Relaxed structures from a DFT study of Zn substituting for Al at the Σ5 (310)[001] symmetric tilt grain boundary in CsCl-type RuAl

They can include metastable forms and reference structures, such as a clean host or a free molecule. Learned potentials proposed many of the starting structures, and made any amorphous part.

A bicrystal and its third vector (Al77Ru78Zn), relaxed in r2SCAN:
156
Lattice="8.9491 0 0 0 9.4332 0.0079 0 0.0211 25.0333" pbc="T T T"
Ru 1.493 8.68 0.612
Ru 4.476 8.681 0.612
Ru 7.459 8.68 0.612
Al 0.001 4.096 0.859
Al 2.984 4.096 0.859
Al 5.967 4.096 0.859
Ru 1.492 5.921 1.695
Ru 4.476 5.922 1.695
Ru 7.459 5.921 1.695
Al 0.001 0.98 1.961
Al 2.984 0.98 1.961
Al 5.968 0.98 1.961
Ru 1.493 2.959 2.537
Ru 4.476 2.959 2.536
Ru 7.459 2.959 2.537
Al 0.001 7.751 2.632
Al 2.984 7.751 2.631
Al 5.967 7.751 2.631
Al 0.001 4.802 3.625
Al 2.985 4.802 3.625
Al 5.967 4.802 3.625
Ru 1.493 0.103 3.687
Ru 4.476 0.103 3.686
Ru 7.459 0.103 3.687
Al 0.001 2.034 4.536
Al 2.986 2.033 4.537
Al 5.965 2.033 4.537
Ru 1.493 6.713 4.485
Ru 4.476 6.714 4.484
Ru 7.459 6.713 4.485
Ru 1.494 3.872 5.494
Ru 4.476 3.873 5.495
Ru 7.458 3.872 5.494
Al 0.001 8.549 5.55
Al 2.985 8.55 5.55
Al 5.967 8.55 5.55
Ru 1.494 1.043 6.426
Ru 4.476 1.041 6.43
Ru 7.458 1.043 6.426
Al 0.001 5.8 6.37
Al 2.984 5.8 6.37
Al 5.968 5.8 6.37
Al 0.001 2.887 7.393
Al 2.985 2.885 7.398
Al 5.966 2.885 7.398
Ru 1.493 7.628 7.415
Ru 4.476 7.629 7.413
Ru 7.458 7.628 7.415
Ru 1.493 4.826 8.234
Ru 4.476 4.826 8.237
Ru 7.458 4.826 8.234
Al 0.001 0.131 8.298
Al 2.983 0.125 8.309
Al 5.969 0.125 8.309
Al 0.001 6.601 9.321
Al 2.985 6.61 9.299
Al 5.966 6.61 9.299
Ru 1.49 1.989 9.364
Ru 4.476 1.99 9.371
Ru 7.461 1.989 9.364
Al 0.001 3.948 10.001
Al 2.983 3.956 10.007
Al 5.969 3.956 10.007
Ru 1.489 8.483 10.162
Ru 4.476 8.488 10.186
Ru 7.462 8.483 10.162
Al 0.001 0.79 11.035
Al 2.973 0.803 11.026
Al 5.979 0.803 11.026
Ru 1.498 5.594 11.339
Ru 4.476 5.626 11.345
Ru 7.453 5.594 11.339
Al 2.966 7.645 11.94
Al 5.986 7.645 11.94
Zn 0.001 7.69 12.06
Ru 0.001 2.922 12.21
Ru 2.976 2.925 12.208
Ru 5.975 2.925 12.208
Ru 4.476 0.798 13.136
Ru 1.493 0.824 13.151
Ru 7.458 0.824 13.151
Al 0.001 5.398 13.37
Al 2.984 5.375 13.378
Al 5.968 5.375 13.378
Ru 1.489 3.561 14.204
Ru 4.476 3.554 14.201
Ru 7.462 3.562 14.204
Al 0.001 8.495 14.465
Al 2.983 8.497 14.466
Al 5.969 8.497 14.466
Al 2.984 1.729 15.15
Al 5.968 1.729 15.15
Ru 1.494 6.517 15.061
Ru 4.476 6.519 15.052
Ru 7.458 6.517 15.061
Al 0.001 1.73 15.156
Al 0.001 4.674 16.139
Al 2.986 4.673 16.138
Al 5.965 4.673 16.138
Ru 1.492 9.372 16.199
Ru 4.476 9.372 16.198
Ru 7.459 9.372 16.199
Ru 1.493 2.767 17
Ru 4.476 2.764 16.999
Ru 7.458 2.767 17
Al 0.001 7.444 17.052
Al 2.985 7.444 17.051
Al 5.967 7.444 17.051
Ru 1.493 5.603 18.011
Ru 4.476 5.603 18.01
Ru 7.458 5.603 18.011
Al 0.001 0.927 18.061
Al 2.984 0.926 18.061
Al 5.968 0.925 18.061
Al 0.001 3.678 18.889
Al 2.985 3.678 18.889
Al 5.967 3.678 18.889
Ru 1.493 8.433 18.942
Ru 4.476 8.434 18.941
Ru 7.459 8.433 18.942
Ru 1.493 1.848 19.927
Ru 4.476 1.848 19.927
Ru 7.459 1.848 19.927
Al 0.001 6.588 19.911
Al 2.984 6.588 19.911
Al 5.967 6.588 19.911
Ru 1.493 4.651 20.759
Ru 4.476 4.651 20.759
Ru 7.459 4.651 20.759
Al 0.001 9.352 20.815
Al 2.984 9.352 20.815
Al 5.967 9.352 20.815
Al 0.001 2.867 21.814
Al 2.984 2.867 21.814
Al 5.967 2.867 21.814
Ru 1.493 7.487 21.877
Ru 4.476 7.487 21.876
Ru 7.459 7.487 21.877
Al 0.001 5.525 22.532
Al 2.984 5.525 22.532
Al 5.967 5.525 22.532
Ru 1.493 0.993 22.698
Ru 4.476 0.993 22.698
Ru 7.459 0.993 22.698
Al 0.001 8.673 23.527
Al 2.984 8.673 23.527
Al 5.967 8.673 23.527
Ru 1.493 3.856 23.865
Ru 4.476 3.855 23.865
Ru 7.459 3.856 23.865
Al 0.001 1.824 24.472
Al 2.984 1.824 24.472
Al 5.967 1.824 24.472
Ru 0.001 6.58 24.73
Ru 2.983 6.58 24.73
Ru 5.968 6.58 24.73
